Relaxed structures from a DFT study of Mo at the Σ13 (31-40)[0001] symmetric tilt grain boundary in hcp Ru

They can include metastable forms and reference structures, such as a clean host or a free molecule. Learned potentials proposed many of the starting structures, and made any amorphous part.

A periodic cell (1 Mo and 143 Ru atoms), relaxed in r2SCAN with the first 24 atoms held:
144
Lattice="8.5247 0 0 4.2623 9.7498 0 0 0 23.9904" pbc="T T T"
Ru 3.197 2.252 0.565
Ru 7.459 2.252 0.565
Ru 5.328 8.077 0.669
Ru 9.591 8.077 0.669
Ru 7.459 9.561 0.87
Ru 11.722 9.561 0.87
Ru 5.328 5.434 0.982
Ru 9.591 5.434 0.982
Ru 3.197 6.902 1.822
Ru 7.459 6.902 1.822
Ru 5.328 2.799 1.96
Ru 9.591 2.799 1.96
Ru 5.328 7.674 22.031
Ru 9.591 7.674 22.031
Ru 3.197 2.027 22.169
Ru 7.459 2.027 22.169
Ru 1.066 0.559 23.008
Ru 5.328 0.559 23.008
Ru 3.197 4.686 23.12
Ru 7.459 4.686 23.12
Ru 5.328 3.202 23.321
Ru 9.591 3.202 23.321
Ru 3.197 7.127 23.426
Ru 7.459 7.127 23.426
Ru 3.197 4.314 2.215
Ru 7.46 4.314 2.215
Ru 1.066 0.192 2.477
Ru 5.328 0.192 2.481
Ru 3.197 1.638 3.042
Ru 7.461 1.638 3.042
Ru 5.328 7.291 3.236
Ru 9.591 7.29 3.233
Ru 7.459 8.796 3.573
Ru 11.724 8.796 3.573
Ru 5.329 4.688 3.743
Ru 9.591 4.686 3.742
Ru 3.197 6.157 4.321
Ru 7.46 6.157 4.321
Ru 1.067 2.06 4.533
Ru 5.329 2.057 4.529
Ru 3.199 3.558 4.857
Ru 7.459 3.558 4.857
Ru 5.33 9.196 5.075
Ru 9.592 9.193 5.072
Ru 3.199 0.928 5.621
Ru 7.458 0.928 5.621
Ru 5.329 6.562 5.819
Ru 9.591 6.562 5.819
Ru 7.46 8.067 6.173
Ru 11.724 8.067 6.173
Ru 9.592 3.95 6.368
Ru 5.33 3.95 6.371
Ru 3.198 5.433 6.916
Ru 7.459 5.433 6.916
Ru 1.067 1.318 7.132
Ru 5.33 1.321 7.133
Ru 3.199 2.823 7.462
Ru 7.46 2.823 7.462
Ru 5.33 8.48 7.673
Ru 9.592 8.482 7.665
Ru 3.2 0.189 8.251
Ru 7.459 0.188 8.251
Ru 5.33 5.819 8.422
Ru 9.592 5.815 8.418
Ru 3.206 7.333 8.76
Ru 7.455 7.333 8.76
Ru 5.329 3.245 8.952
Ru 9.592 3.24 8.958
Ru 3.196 4.689 9.508
Ru 7.464 4.689 9.508
Ru 1.068 0.567 9.762
Ru 5.33 0.575 9.772
Ru 3.197 2.077 10.032
Ru 7.464 2.078 10.032
Ru 5.33 7.721 10.175
Mo 9.593 7.759 10.181
Ru 7.427 9.203 11.029
Ru 11.757 9.204 11.028
Ru 5.33 5.036 11.107
Ru 9.592 5.061 11.111
Ru 3.228 6.535 11.336
Ru 7.43 6.536 11.335
Ru 5.331 2.616 11.433
Ru 9.593 2.617 11.435
Ru 5.33 7.507 12.566
Ru 9.592 7.485 12.568
Ru 3.197 1.672 12.667
Ru 7.463 1.672 12.668
Ru 5.33 0.184 12.849
Ru 1.067 0.193 12.89
Ru 3.198 4.311 12.984
Ru 7.459 4.311 12.983
Ru 5.329 2.836 13.82
Ru 9.592 2.839 13.821
Ru 3.202 6.944 13.959
Ru 7.458 6.944 13.958
Ru 5.33 5.428 14.212
Ru 9.592 5.424 14.216
Ru 7.466 9.551 14.478
Ru 11.718 9.551 14.477
Ru 5.33 8.107 15.042
Ru 9.592 8.102 15.045
Ru 3.198 2.453 15.235
Ru 7.46 2.453 15.235
Ru 1.066 0.948 15.574
Ru 5.329 0.947 15.573
Ru 3.198 5.059 15.742
Ru 7.46 5.059 15.742
Ru 5.329 3.59 16.318
Ru 9.591 3.591 16.32
Ru 7.459 7.691 16.531
Ru 11.724 7.691 16.531
Ru 5.328 6.189 16.858
Ru 9.591 6.189 16.858
Ru 3.197 0.553 17.073
Ru 7.459 0.553 17.073
Ru 5.329 8.821 17.621
Ru 9.591 8.818 17.615
Ru 3.198 3.186 17.816
Ru 7.46 3.186 17.816
Ru 1.066 1.681 18.175
Ru 5.329 1.679 18.174
Ru 3.198 5.796 18.371
Ru 7.46 5.796 18.37
Ru 5.329 4.314 18.916
Ru 9.592 4.313 18.916
Ru 7.461 8.428 19.131
Ru 11.722 8.428 19.131
Ru 5.329 6.925 19.46
Ru 9.591 6.925 19.461
Ru 3.198 1.277 19.671
Ru 7.46 1.277 19.671
Ru 5.329 9.558 20.248
Ru 9.591 9.56 20.25
Ru 3.198 3.919 20.416
Ru 7.46 3.919 20.416
Ru 1.066 2.413 20.756
Ru 5.329 2.413 20.755
Ru 3.197 6.512 20.951
Ru 7.459 6.512 20.951
Ru 5.328 5.067 21.51
Ru 9.591 5.068 21.51
Ru 7.46 9.188 21.776
Ru 11.722 9.188 21.776

A slab (1 Mo and 143 Ru atoms, net moment 2.6 μB), relaxed in r2SCAN with the first 24 atoms held:
144
Lattice="8.5247 0 0 4.2623 9.7498 0 0 0 35.93" pbc="T T F"
Ru 5.33 7.684 16.009
Ru 9.592 7.684 16.009
Ru 3.198 2.045 16.14
Ru 7.461 2.045 16.14
Ru 1.067 0.569 16.972
Ru 5.33 0.569 16.972
Ru 3.198 4.705 17.089
Ru 7.461 4.705 17.089
Ru 5.33 3.214 17.297
Ru 9.592 3.214 17.297
Ru 3.198 7.139 17.406
Ru 7.461 7.139 17.406
Ru 3.198 2.265 18.526
Ru 7.461 2.265 18.526
Ru 5.33 8.091 18.634
Ru 9.592 8.091 18.634
Ru 7.461 9.581 18.842
Ru 11.723 9.581 18.842
Ru 5.33 5.447 18.957
Ru 9.592 5.447 18.957
Ru 3.198 6.922 19.791
Ru 7.461 6.922 19.791
Ru 5.33 2.812 19.922
Ru 9.592 2.812 19.922
Ru 5.328 7.522 6.499
Ru 9.591 7.522 6.499
Ru 3.197 1.688 6.7
Ru 7.46 1.688 6.7
Ru 1.067 0.05 7.06
Ru 5.329 0.05 7.06
Ru 3.198 4.258 7.247
Ru 7.46 4.258 7.247
Ru 5.329 2.834 7.649
Ru 9.591 2.834 7.649
Ru 3.196 6.953 7.862
Ru 7.459 6.953 7.862
Ru 5.33 5.445 8.273
Ru 9.592 5.445 8.273
Ru 7.46 9.542 8.494
Ru 11.722 9.542 8.494
Ru 5.329 8.072 8.981
Ru 9.591 8.072 8.981
Ru 3.198 2.462 9.142
Ru 7.46 2.462 9.142
Ru 1.067 0.969 9.569
Ru 5.329 0.969 9.569
Ru 3.198 5.079 9.764
Ru 7.461 5.079 9.764
Ru 5.329 3.585 10.224
Ru 9.591 3.585 10.224
Ru 7.46 7.688 10.482
Ru 11.723 7.689 10.482
Ru 5.33 6.185 10.864
Ru 9.592 6.185 10.864
Ru 3.198 0.563 11.078
Ru 7.46 0.563 11.078
Ru 5.329 8.827 11.577
Ru 9.591 8.827 11.577
Ru 3.198 3.193 11.771
Ru 7.46 3.193 11.772
Ru 1.067 1.683 12.152
Ru 5.329 1.683 12.152
Ru 3.198 5.81 12.367
Ru 7.46 5.81 12.367
Ru 5.329 4.322 12.872
Ru 9.591 4.322 12.872
Ru 7.46 8.441 13.09
Ru 11.722 8.441 13.09
Ru 5.329 6.936 13.441
Ru 9.592 6.936 13.441
Ru 3.198 1.294 13.648
Ru 7.46 1.294 13.648
Ru 5.329 9.572 14.221
Ru 9.592 9.572 14.221
Ru 3.198 3.932 14.377
Ru 7.46 3.932 14.377
Ru 1.067 2.425 14.729
Ru 5.33 2.425 14.73
Ru 3.198 6.528 14.931
Ru 7.46 6.528 14.93
Ru 5.33 5.077 15.479
Ru 9.592 5.077 15.478
Ru 7.461 9.199 15.752
Ru 11.723 9.199 15.752
Ru 3.198 4.326 20.175
Ru 7.46 4.327 20.176
Ru 1.068 0.206 20.451
Ru 5.328 0.206 20.452
Ru 3.198 1.659 21.003
Ru 7.46 1.658 21.001
Ru 5.329 7.303 21.202
Ru 9.592 7.303 21.202
Ru 7.46 8.81 21.555
Ru 11.722 8.812 21.551
Ru 5.33 4.7 21.709
Ru 9.591 4.7 21.709
Ru 3.198 6.17 22.284
Ru 7.46 6.173 22.285
Ru 1.066 2.062 22.492
Ru 5.33 2.062 22.492
Ru 3.198 3.565 22.84
Ru 7.46 3.571 22.84
Ru 5.328 9.201 23.058
Ru 9.591 9.201 23.058
Ru 3.198 0.936 23.565
Ru 7.46 0.939 23.566
Ru 5.328 6.563 23.786
Ru 9.594 6.563 23.786
Ru 11.723 8.068 24.149
Ru 7.46 8.067 24.156
Ru 5.327 3.957 24.352
Ru 9.592 3.956 24.352
Ru 3.198 5.436 24.842
Ru 7.46 5.44 24.853
Ru 1.067 1.318 25.067
Ru 5.329 1.318 25.067
Ru 3.198 2.818 25.45
Ru 7.46 2.828 25.444
Ru 5.331 8.468 25.707
Ru 9.588 8.468 25.707
Ru 3.198 0.213 26.179
Ru 7.461 0.218 26.184
Ru 5.329 5.841 26.371
Ru 9.591 5.841 26.371
Ru 7.46 7.342 26.796
Mo 11.722 7.339 26.809
Ru 5.328 3.198 26.948
Ru 9.592 3.198 26.948
Ru 3.197 4.667 27.459
Ru 7.46 4.665 27.451
Ru 1.063 0.569 27.664
Ru 5.333 0.569 27.664
Ru 3.197 2.072 28.076
Ru 7.459 2.087 28.074
Ru 5.334 7.719 28.307
Ru 9.586 7.719 28.307
Ru 7.46 9.162 28.683
Ru 11.722 9.158 28.698
Ru 5.332 4.925 28.876
Ru 9.589 4.924 28.876
Ru 7.46 6.549 29.238
Ru 3.197 6.549 29.251
Ru 5.332 2.646 29.433
Ru 9.588 2.645 29.433

A slab (1 Mo and 143 Ru atoms, net moment 2.3 μB), relaxed in r2SCAN with the first 24 atoms held:
144
Lattice="8.5247 0 0 4.2623 9.7498 0 0 0 35.93" pbc="T T F"
Ru 5.33 7.684 16.009
Ru 9.592 7.684 16.009
Ru 3.198 2.045 16.14
Ru 7.461 2.045 16.14
Ru 1.067 0.569 16.972
Ru 5.33 0.569 16.972
Ru 3.198 4.705 17.089
Ru 7.461 4.705 17.089
Ru 5.33 3.214 17.297
Ru 9.592 3.214 17.297
Ru 3.198 7.139 17.406
Ru 7.461 7.139 17.406
Ru 3.198 2.265 18.526
Ru 7.461 2.265 18.526
Ru 5.33 8.091 18.634
Ru 9.592 8.091 18.634
Ru 7.461 9.581 18.842
Ru 11.723 9.581 18.842
Ru 5.33 5.447 18.957
Ru 9.592 5.447 18.957
Ru 3.198 6.922 19.791
Ru 7.461 6.922 19.791
Ru 5.33 2.812 19.922
Ru 9.592 2.812 19.922
Ru 5.328 7.522 6.499
Ru 9.591 7.522 6.499
Ru 3.197 1.688 6.7
Ru 7.46 1.688 6.7
Ru 1.067 0.05 7.06
Ru 5.329 0.05 7.06
Ru 3.198 4.258 7.247
Ru 7.46 4.258 7.247
Ru 5.329 2.834 7.649
Ru 9.591 2.834 7.649
Ru 3.196 6.952 7.862
Ru 7.459 6.952 7.862
Ru 5.33 5.445 8.273
Ru 9.592 5.445 8.273
Ru 7.46 9.542 8.494
Ru 11.722 9.542 8.494
Ru 5.329 8.072 8.981
Ru 9.591 8.072 8.981
Ru 3.198 2.462 9.142
Ru 7.46 2.462 9.142
Ru 1.067 0.968 9.569
Ru 5.329 0.968 9.569
Ru 3.198 5.078 9.764
Ru 7.461 5.079 9.764
Ru 5.329 3.585 10.224
Ru 9.591 3.585 10.224
Ru 7.46 7.688 10.482
Ru 11.723 7.688 10.482
Ru 5.329 6.185 10.864
Ru 9.592 6.185 10.864
Ru 3.198 0.563 11.079
Ru 7.46 0.563 11.079
Ru 5.329 8.827 11.578
Ru 9.591 8.827 11.578
Ru 3.198 3.193 11.772
Ru 7.46 3.193 11.772
Ru 1.067 1.683 12.152
Ru 5.329 1.683 12.152
Ru 3.198 5.81 12.367
Ru 7.46 5.81 12.367
Ru 5.329 4.322 12.873
Ru 9.591 4.322 12.873
Ru 7.46 8.441 13.09
Ru 11.722 8.441 13.09
Ru 5.329 6.936 13.441
Ru 9.591 6.936 13.441
Ru 3.198 1.294 13.648
Ru 7.46 1.294 13.648
Ru 5.329 9.572 14.222
Ru 9.592 9.572 14.222
Ru 3.198 3.932 14.377
Ru 7.46 3.932 14.377
Ru 1.067 2.425 14.729
Ru 5.33 2.425 14.73
Ru 3.198 6.528 14.931
Ru 7.46 6.528 14.931
Ru 5.329 5.077 15.479
Ru 9.592 5.077 15.479
Ru 7.461 9.199 15.753
Ru 11.723 9.199 15.753
Ru 3.198 4.325 20.173
Ru 7.46 4.326 20.176
Ru 1.067 0.205 20.453
Ru 5.33 0.205 20.453
Ru 3.198 1.655 20.999
Ru 7.461 1.657 21.001
Ru 5.33 7.304 21.199
Ru 9.592 7.304 21.199
Ru 7.46 8.81 21.557
Ru 11.722 8.811 21.554
Ru 5.329 4.699 21.709
Ru 9.592 4.699 21.709
Ru 3.198 6.173 22.278
Ru 7.46 6.17 22.283
Ru 1.068 2.064 22.49
Ru 5.329 2.064 22.49
Ru 3.198 3.57 22.846
Ru 7.46 3.568 22.843
Ru 5.329 9.197 23.059
Ru 9.591 9.197 23.059
Ru 3.198 0.934 23.565
Ru 7.461 0.936 23.561
Ru 5.327 6.559 23.778
Ru 9.594 6.558 23.778
Ru 7.46 8.065 24.157
Ru 11.723 8.069 24.163
Ru 5.325 3.956 24.359
Ru 9.596 3.956 24.359
Ru 3.198 5.433 24.847
Ru 7.46 5.437 24.848
Ru 1.067 1.316 25.066
Ru 5.33 1.316 25.066
Ru 3.198 2.819 25.447
Ru 7.461 2.818 25.441
Ru 5.328 8.464 25.705
Ru 9.592 8.464 25.705
Ru 3.199 0.205 26.165
Ru 7.461 0.212 26.168
Ru 5.329 5.848 26.361
Ru 9.592 5.848 26.361
Ru 7.46 7.341 26.794
Ru 11.723 7.344 26.797
Ru 5.345 3.188 26.96
Ru 9.575 3.188 26.96
Ru 7.46 4.672 27.425
Mo 3.198 4.696 27.518
Ru 1.067 0.57 27.654
Ru 5.331 0.57 27.654
Ru 3.197 2.055 28.066
Ru 7.46 2.083 28.086
Ru 5.324 7.708 28.283
Ru 9.597 7.708 28.283
Ru 7.461 9.135 28.683
Ru 11.723 9.149 28.682
Ru 5.346 4.941 28.899
Ru 9.574 4.941 28.898
Ru 7.46 6.588 29.228
Ru 3.198 6.584 29.258
Ru 5.326 2.64 29.433
Ru 9.596 2.641 29.433

A slab (1 Mo and 143 Ru atoms, net moment 1.9 μB), relaxed in r2SCAN with the first 24 atoms held:
144
Lattice="8.5247 0 0 4.2623 9.7498 0 0 0 35.93" pbc="T T F"
Ru 5.33 7.684 16.009
Ru 9.592 7.684 16.009
Ru 3.198 2.045 16.14
Ru 7.461 2.045 16.14
Ru 1.067 0.569 16.972
Ru 5.33 0.569 16.972
Ru 3.198 4.705 17.089
Ru 7.461 4.705 17.089
Ru 5.33 3.214 17.297
Ru 9.592 3.214 17.297
Ru 3.198 7.139 17.406
Ru 7.461 7.139 17.406
Ru 3.198 2.265 18.526
Ru 7.461 2.265 18.526
Ru 5.33 8.091 18.634
Ru 9.592 8.091 18.634
Ru 7.461 9.581 18.842
Ru 11.723 9.581 18.842
Ru 5.33 5.447 18.957
Ru 9.592 5.447 18.957
Ru 3.198 6.922 19.791
Ru 7.461 6.922 19.791
Ru 5.33 2.812 19.922
Ru 9.592 2.812 19.922
Ru 5.328 7.522 6.499
Ru 9.59 7.522 6.499
Ru 3.197 1.688 6.7
Ru 7.46 1.688 6.7
Ru 1.067 0.05 7.06
Ru 5.329 0.05 7.06
Ru 3.198 4.258 7.247
Ru 7.46 4.258 7.247
Ru 5.329 2.834 7.649
Ru 9.591 2.834 7.649
Ru 3.196 6.953 7.862
Ru 7.459 6.953 7.862
Ru 5.329 5.445 8.273
Ru 9.592 5.445 8.273
Ru 7.46 9.543 8.494
Ru 11.722 9.542 8.494
Ru 5.329 8.072 8.981
Ru 9.591 8.072 8.981
Ru 3.198 2.462 9.142
Ru 7.46 2.462 9.142
Ru 1.067 0.969 9.569
Ru 5.329 0.969 9.569
Ru 3.198 5.079 9.764
Ru 7.461 5.079 9.764
Ru 5.329 3.585 10.224
Ru 9.591 3.585 10.224
Ru 7.46 7.689 10.482
Ru 11.723 7.689 10.482
Ru 5.329 6.185 10.864
Ru 9.592 6.185 10.864
Ru 3.198 0.563 11.078
Ru 7.46 0.563 11.078
Ru 5.329 8.827 11.578
Ru 9.591 8.827 11.578
Ru 3.198 3.193 11.772
Ru 7.46 3.193 11.772
Ru 1.067 1.683 12.152
Ru 5.329 1.683 12.152
Ru 3.198 5.81 12.367
Ru 7.46 5.81 12.367
Ru 5.329 4.322 12.873
Ru 9.591 4.322 12.872
Ru 7.46 8.441 13.09
Ru 11.722 8.441 13.09
Ru 5.329 6.936 13.441
Ru 9.592 6.936 13.441
Ru 3.198 1.294 13.648
Ru 7.46 1.294 13.648
Ru 5.329 9.572 14.221
Ru 9.591 9.572 14.222
Ru 3.198 3.932 14.377
Ru 7.46 3.932 14.377
Ru 1.067 2.425 14.729
Ru 5.33 2.425 14.73
Ru 3.198 6.528 14.931
Ru 7.46 6.528 14.931
Ru 5.329 5.077 15.479
Ru 9.592 5.077 15.479
Ru 7.46 9.199 15.753
Ru 11.723 9.199 15.753
Ru 3.198 4.326 20.178
Ru 7.46 4.326 20.179
Ru 1.067 0.204 20.453
Ru 5.329 0.204 20.454
Ru 3.198 1.656 21.001
Ru 7.461 1.655 21.001
Ru 5.33 7.299 21.2
Ru 9.592 7.3 21.205
Ru 7.459 8.808 21.557
Ru 11.724 8.808 21.557
Ru 5.329 4.696 21.714
Ru 9.592 4.699 21.711
Ru 3.2 6.168 22.282
Ru 7.458 6.168 22.282
Ru 1.067 2.064 22.49
Ru 5.329 2.065 22.491
Ru 3.197 3.568 22.843
Ru 7.461 3.568 22.843
Ru 5.329 9.201 23.059
Ru 9.591 9.2 23.058
Ru 3.2 0.936 23.56
Ru 7.458 0.936 23.56
Ru 5.329 6.559 23.779
Ru 9.592 6.562 23.77
Ru 7.46 8.069 24.16
Ru 11.723 8.069 24.16
Ru 5.329 3.955 24.356
Ru 9.591 3.955 24.359
Ru 3.196 5.441 24.853
Ru 7.462 5.441 24.853
Ru 1.067 1.305 25.059
Ru 5.329 1.313 25.066
Ru 3.196 2.813 25.454
Ru 7.462 2.813 25.454
Ru 5.328 8.461 25.709
Ru 9.591 8.461 25.706
Ru 3.201 0.206 26.165
Ru 7.457 0.206 26.165
Ru 5.329 5.848 26.366
Ru 9.591 5.854 26.368
Ru 7.46 7.335 26.801
Ru 11.722 7.335 26.801
Ru 9.591 3.174 26.938
Ru 5.328 3.192 26.956
Ru 3.188 4.672 27.439
Ru 7.47 4.672 27.439
Ru 1.067 0.57 27.652
Ru 5.329 0.579 27.661
Ru 3.188 2.082 28.067
Ru 7.467 2.082 28.067
Ru 5.329 7.711 28.27
Ru 9.591 7.717 28.29
Ru 7.459 9.143 28.681
Ru 11.723 9.143 28.681
Ru 5.329 4.927 28.872
Mo 9.59 4.962 28.895
Ru 3.219 6.569 29.255
Ru 7.438 6.57 29.256
Ru 5.328 2.644 29.434
Ru 9.591 2.689 29.467

A slab (1 Mo and 143 Ru atoms, net moment 3.2 μB), relaxed in r2SCAN with the first 24 atoms held:
144
Lattice="8.5247 0 0 4.2623 9.7498 0 0 0 35.93" pbc="T T F"
Ru 5.33 7.684 16.009
Ru 9.592 7.684 16.009
Ru 3.198 2.045 16.14
Ru 7.461 2.045 16.14
Ru 1.067 0.569 16.972
Ru 5.33 0.569 16.972
Ru 3.198 4.705 17.089
Ru 7.461 4.705 17.089
Ru 5.33 3.214 17.297
Ru 9.592 3.214 17.297
Ru 3.198 7.139 17.406
Ru 7.461 7.139 17.406
Ru 3.198 2.265 18.526
Ru 7.461 2.265 18.526
Ru 5.33 8.091 18.634
Ru 9.592 8.091 18.634
Ru 7.461 9.581 18.842
Ru 11.723 9.581 18.842
Ru 5.33 5.447 18.957
Ru 9.592 5.447 18.957
Ru 3.198 6.922 19.791
Ru 7.461 6.922 19.791
Ru 5.33 2.812 19.922
Ru 9.592 2.812 19.922
Ru 5.328 7.522 6.499
Ru 9.59 7.522 6.499
Ru 3.197 1.688 6.699
Ru 7.46 1.688 6.699
Ru 1.067 0.05 7.06
Ru 5.329 0.05 7.06
Ru 3.198 4.258 7.247
Ru 7.46 4.258 7.247
Ru 5.329 2.834 7.649
Ru 9.591 2.834 7.649
Ru 3.197 6.953 7.861
Ru 7.459 6.953 7.862
Ru 5.33 5.445 8.272
Ru 9.592 5.445 8.272
Ru 7.46 9.542 8.494
Ru 11.722 9.542 8.494
Ru 5.329 8.072 8.981
Ru 9.591 8.072 8.981
Ru 3.198 2.461 9.141
Ru 7.46 2.461 9.141
Ru 1.067 0.969 9.569
Ru 5.329 0.969 9.569
Ru 3.198 5.079 9.763
Ru 7.461 5.079 9.764
Ru 5.329 3.585 10.224
Ru 9.591 3.585 10.224
Ru 7.46 7.688 10.482
Ru 11.723 7.688 10.482
Ru 5.33 6.185 10.864
Ru 9.592 6.185 10.864
Ru 3.198 0.563 11.078
Ru 7.46 0.563 11.078
Ru 5.329 8.827 11.578
Ru 9.591 8.827 11.578
Ru 3.198 3.193 11.771
Ru 7.46 3.193 11.772
Ru 1.067 1.683 12.152
Ru 5.329 1.683 12.152
Ru 3.198 5.81 12.367
Ru 7.46 5.81 12.367
Ru 5.329 4.322 12.872
Ru 9.591 4.322 12.872
Ru 7.46 8.441 13.09
Ru 11.722 8.441 13.09
Ru 5.329 6.936 13.441
Ru 9.592 6.936 13.441
Ru 3.198 1.293 13.648
Ru 7.46 1.294 13.648
Ru 5.329 9.572 14.221
Ru 9.592 9.572 14.221
Ru 3.198 3.932 14.377
Ru 7.46 3.932 14.376
Ru 1.067 2.425 14.729
Ru 5.329 2.424 14.73
Ru 3.198 6.528 14.93
Ru 7.46 6.527 14.931
Ru 5.329 5.077 15.479
Ru 9.592 5.077 15.479
Ru 7.46 9.199 15.753
Ru 11.723 9.199 15.753
Ru 3.198 4.326 20.178
Ru 7.461 4.327 20.178
Ru 1.067 0.203 20.454
Ru 5.329 0.204 20.454
Ru 3.198 1.653 21
Ru 7.46 1.655 21.004
Ru 5.329 7.303 21.201
Ru 9.592 7.303 21.201
Ru 7.46 8.809 21.557
Ru 11.722 8.808 21.554
Ru 5.33 4.701 21.708
Ru 9.591 4.701 21.709
Ru 3.198 6.172 22.279
Ru 7.46 6.173 22.284
Ru 1.069 2.066 22.49
Ru 5.327 2.066 22.49
Ru 3.197 3.571 22.846
Ru 7.46 3.57 22.839
Ru 5.327 9.201 23.058
Ru 9.592 9.201 23.058
Ru 3.198 0.936 23.564
Ru 7.46 0.941 23.552
Ru 5.328 6.561 23.777
Ru 9.593 6.561 23.777
Ru 7.46 8.07 24.16
Ru 11.722 8.073 24.167
Ru 5.329 3.951 24.354
Ru 9.59 3.951 24.354
Ru 3.197 5.431 24.843
Ru 7.46 5.44 24.85
Ru 1.063 1.312 25.066
Ru 5.332 1.312 25.065
Ru 7.46 2.815 25.446
Ru 3.197 2.813 25.45
Ru 5.33 8.463 25.714
Ru 9.589 8.463 25.714
Ru 3.197 0.202 26.173
Ru 7.46 0.191 26.174
Ru 5.325 5.846 26.359
Ru 9.594 5.847 26.359
Ru 7.46 7.338 26.791
Ru 11.722 7.347 26.785
Ru 5.33 3.203 26.947
Ru 9.589 3.203 26.948
Ru 3.197 4.672 27.429
Ru 7.459 4.671 27.436
Ru 1.055 0.571 27.672
Ru 5.34 0.572 27.671
Ru 3.196 2.086 28.078
Ru 7.458 2.103 28.08
Ru 5.325 7.717 28.279
Ru 9.594 7.717 28.279
Ru 7.46 9.127 28.683
Mo 11.721 9.136 28.709
Ru 5.324 4.932 28.87
Ru 9.594 4.932 28.87
Ru 7.46 6.546 29.236
Ru 3.197 6.534 29.256
Ru 5.323 2.656 29.432
Ru 9.594 2.656 29.432

A slab (1 Mo and 144 Ru atoms, net moment 2.7 μB), relaxed in r2SCAN with the first 24 atoms held:
145
Lattice="8.5247 0 0 4.2623 9.7498 0 0 0 35.93" pbc="T T F"
Ru 5.33 7.684 16.009
Ru 9.592 7.684 16.009
Ru 3.198 2.045 16.14
Ru 7.461 2.045 16.14
Ru 1.067 0.569 16.972
Ru 5.33 0.569 16.972
Ru 3.198 4.705 17.089
Ru 7.461 4.705 17.089
Ru 5.33 3.214 17.297
Ru 9.592 3.214 17.297
Ru 3.198 7.139 17.406
Ru 7.461 7.139 17.406
Ru 3.198 2.265 18.526
Ru 7.461 2.265 18.526
Ru 5.33 8.091 18.634
Ru 9.592 8.091 18.634
Ru 7.461 9.581 18.842
Ru 11.723 9.581 18.842
Ru 5.33 5.447 18.957
Ru 9.592 5.447 18.957
Ru 3.198 6.922 19.791
Ru 7.461 6.922 19.791
Ru 5.33 2.812 19.922
Ru 9.592 2.812 19.922
Mo 7.459 8.807 6.048
Ru 5.353 7.393 6.451
Ru 9.566 7.394 6.452
Ru 3.199 1.728 6.655
Ru 7.46 1.683 6.689
Ru 1.081 0.143 7.042
Ru 5.313 0.141 7.041
Ru 3.197 4.299 7.243
Ru 7.459 4.263 7.27
Ru 9.61 2.839 7.65
Ru 5.309 2.841 7.651
Ru 7.459 6.918 7.83
Ru 3.196 6.936 7.875
Ru 5.329 5.455 8.284
Ru 9.59 5.455 8.284
Ru 7.46 9.579 8.497
Ru 11.721 9.55 8.496
Ru 5.33 8.082 8.933
Ru 9.588 8.081 8.933
Ru 3.197 2.448 9.148
Ru 7.46 2.455 9.134
Ru 1.066 0.966 9.57
Ru 5.328 0.966 9.57
Ru 3.198 5.081 9.776
Ru 7.46 5.056 9.798
Ru 5.325 3.575 10.23
Ru 9.595 3.575 10.231
Ru 7.46 7.695 10.464
Ru 11.722 7.693 10.465
Ru 5.333 6.191 10.864
Ru 9.587 6.191 10.864
Ru 3.198 0.573 11.109
Ru 7.46 0.561 11.075
Ru 5.331 8.828 11.566
Ru 9.588 8.828 11.566
Ru 3.198 3.193 11.778
Ru 7.46 3.195 11.774
Ru 1.061 1.688 12.159
Ru 5.334 1.688 12.16
Ru 3.197 5.817 12.364
Ru 7.46 5.818 12.369
Ru 5.327 4.328 12.873
Ru 9.592 4.328 12.873
Ru 7.46 8.44 13.086
Ru 11.722 8.443 13.084
Ru 5.329 6.94 13.44
Ru 9.592 6.94 13.44
Ru 3.197 1.293 13.65
Ru 7.46 1.291 13.65
Ru 5.328 9.57 14.22
Ru 9.592 9.57 14.22
Ru 3.197 3.936 14.378
Ru 7.46 3.933 14.377
Ru 1.067 2.425 14.729
Ru 5.33 2.425 14.729
Ru 3.198 6.529 14.929
Ru 7.46 6.528 14.932
Ru 5.329 5.078 15.478
Ru 9.592 5.078 15.478
Ru 11.723 9.199 15.75
Ru 7.46 9.2 15.75
Ru 3.198 4.327 20.178
Ru 7.46 4.327 20.178
Ru 1.067 0.204 20.452
Ru 5.329 0.205 20.453
Ru 3.198 1.656 21
Ru 7.46 1.655 21.001
Ru 5.329 7.302 21.201
Ru 9.592 7.302 21.202
Ru 7.46 8.809 21.554
Ru 11.722 8.809 21.554
Ru 5.329 4.699 21.71
Ru 9.591 4.699 21.71
Ru 3.198 6.171 22.283
Ru 7.46 6.171 22.283
Ru 1.067 2.063 22.49
Ru 5.329 2.063 22.49
Ru 3.197 3.568 22.84
Ru 7.46 3.568 22.841
Ru 5.328 9.2 23.059
Ru 9.591 9.2 23.059
Ru 3.198 0.938 23.564
Ru 7.46 0.937 23.564
Ru 5.329 6.56 23.779
Ru 9.591 6.56 23.779
Ru 7.46 8.07 24.159
Ru 11.722 8.07 24.159
Ru 5.328 3.954 24.353
Ru 9.591 3.954 24.353
Ru 3.197 5.44 24.853
Ru 7.46 5.44 24.853
Ru 1.067 1.313 25.067
Ru 5.329 1.313 25.067
Ru 3.198 2.816 25.449
Ru 7.46 2.816 25.449
Ru 5.328 8.462 25.707
Ru 9.591 8.462 25.707
Ru 3.198 0.206 26.167
Ru 7.46 0.206 26.167
Ru 5.328 5.846 26.362
Ru 9.591 5.846 26.362
Ru 7.46 7.339 26.79
Ru 11.722 7.339 26.79
Ru 5.328 3.2 26.95
Ru 9.591 3.2 26.95
Ru 3.197 4.67 27.437
Ru 7.459 4.67 27.436
Ru 1.067 0.572 27.658
Ru 5.329 0.573 27.658
Ru 3.196 2.08 28.069
Ru 7.458 2.08 28.07
Ru 5.328 7.712 28.282
Ru 9.591 7.712 28.282
Ru 7.46 9.136 28.684
Ru 11.722 9.136 28.684
Ru 5.329 4.928 28.871
Ru 9.59 4.928 28.871
Ru 3.197 6.566 29.231
Ru 7.459 6.565 29.231
Ru 5.328 2.65 29.431
Ru 9.591 2.65 29.431
